Relaxed structures: LaScO3/Ba0.5Sr0.5Hf0.25Sn0.75O3 on Ba0.5Sr0.5Hf0.25Sn0.75O3(001)

Each layer is strained to the substrate's lattice, and an alloy is one ordered cell. In a superlattice, the layers' middles were held while the interfaces relaxed.

Bulk LaScO3, strained in its (001) plane, started from a⁻a⁻c⁺ tilts (LaScO3), relaxed in r2SCAN:
{"group": "Pnma", "cell": {"a": 5.798, "b": 8.025, "c": 5.798}, "sites": [["La", "4c", 0.0414, 0.75, 0.4914], ["O", "4c", 0.033, 0.25, 0.1003], ["O", "8d", 0.2046, 0.0523, 0.7062], ["Sc", "4a", 0, 0, 0]]}

Bulk LaScO3, strained in its (001) plane, started from a⁻a⁻c⁻ tilts (LaScO3), relaxed in r2SCAN:
{"group": "C2/c", "cell": {"a": 9.915, "b": 5.798, "c": 5.798, "beta": 125.77}, "sites": [["La", "4e", 0, 0.2665, 0.25], ["O", "4e", 0, 0.1409, 0.75], ["O", "8f", 0.1896, 0.4997, 0.6894], ["Sc", "4c", 0.25, 0.25, 0]]}

A superlattice of the two layers (5 Ba, 3 Hf, 13 La, 72 O, 13 Sc, 8 Sn and 6 Sr atoms), relaxed in r2SCAN:
120
Lattice="5.798 0 0 0 5.798 0 -0.0052 0.0178 48.6157" pbc="T T T"
Hf 5.775 0.015 0.009
Sc 2.959 2.935 0.015
O 4.137 1.2 0.121
O 4.675 4.071 0.259
O 0.237 0.108 2.062
O 2.578 2.881 2.069
Ba 2.919 5.768 2.071
Sr 0.004 2.856 2.168
O 4.386 4.314 3.875
O 4.361 1.467 3.952
Sn 0 0.002 4.108
Sn 2.887 2.901 4.092
O 1.411 4.324 4.274
O 1.403 1.49 4.351
Ba 2.889 0.016 6.136
Sr -0.001 2.929 6.133
O 3.196 2.956 6.135
O 5.592 5.726 6.142
O 1.389 1.528 7.98
O 1.48 4.375 8.072
Hf 5.796 0.006 8.194
Sn 2.897 2.905 8.194
O 4.314 1.436 8.315
O 4.406 4.283 8.407
O 0.19 0.099 10.255
O 2.602 2.851 10.252
Sr 5.792 2.869 10.266
Ba 2.907 5.786 10.253
O 4.422 4.28 12.058
O 4.324 1.44 12.153
Sn 5.795 0.01 12.291
Sn 2.896 2.909 12.291
O 1.468 4.378 12.428
O 1.371 1.538 12.523
Ba 2.886 0.032 14.328
Sr 0 2.948 14.315
O 3.19 2.967 14.33
O 5.602 5.719 14.326
O 1.395 1.517 16.177
O 1.452 4.357 16.235
Sn 2.884 2.91 16.393
Hf -0.001 5.798 16.393
O 4.322 1.456 16.54
O 4.385 4.298 16.605
Sr 5.765 2.827 18.399
O 0.246 0.093 18.456
O 2.527 2.905 18.467
Ba 2.908 5.777 18.452
O 4.256 1.367 20.235
O 4.548 4.195 20.159
Sn 5.789 0.025 20.502
Sn 2.938 2.944 20.494
O 1.367 1.572 20.824
O 1.647 4.555 20.831
O 3.328 2.793 22.479
Sr 0.04 3.083 22.534
O 5.308 5.708 22.477
La 2.866 0.264 22.613
O 1.262 1.681 24.17
O 1.771 4.684 24.173
Sc 0.039 0.01 24.535
Sc 2.884 2.932 24.533
O 4.105 1.206 24.866
O 4.609 4.119 24.936
O 0.565 0.205 26.541
La 5.752 2.686 26.519
O 2.325 3.119 26.537
La 2.952 5.59 26.515
O 4.097 1.214 28.108
O 4.606 4.105 28.122
Sc -0.004 0.023 28.543
Sc 2.903 2.925 28.543
O 1.198 1.733 28.965
O 1.702 4.633 28.968
La 0.05 3.159 30.548
La 2.842 0.26 30.552
O 3.478 2.725 30.554
O 5.212 5.628 30.554
O 1.19 1.731 32.145
O 1.698 4.63 32.145
Sc 5.793 0.018 32.565
Sc 2.894 2.917 32.565
O 4.089 1.204 32.984
O 4.597 4.103 32.984
O 0.576 0.209 34.571
La 5.743 2.677 34.571
O 2.312 3.108 34.571
La 2.944 5.576 34.571
O 4.089 1.204 36.158
O 4.597 4.103 36.158
Sc 5.793 0.018 36.577
Sc 2.894 2.917 36.577
O 1.19 1.731 36.997
O 1.698 4.63 36.997
La 2.844 0.258 38.584
O 3.475 2.725 38.584
La 0.045 3.157 38.584
O 5.211 5.624 38.584
O 1.194 1.731 40.168
O 1.698 4.63 40.17
Sc -0.003 0.021 40.584
Sc 2.895 2.92 40.587
O 4.096 1.211 41.013
O 4.597 4.109 41.011
O 0.581 0.216 42.589
La 5.745 2.68 42.592
O 2.313 3.11 42.589
La 2.951 5.58 42.595
O 4.088 1.196 44.208
O 4.61 4.102 44.18
Sc 2.888 2.931 44.597
Sc 0.015 5.806 44.58
O 1.192 1.73 45.024
O 1.713 4.644 44.996
La 2.862 0.283 46.591
O 3.44 2.782 46.584
La 0.027 3.122 46.63
O 5.274 5.625 46.599
O 1.258 1.643 48.208
O 1.659 4.597 48.216
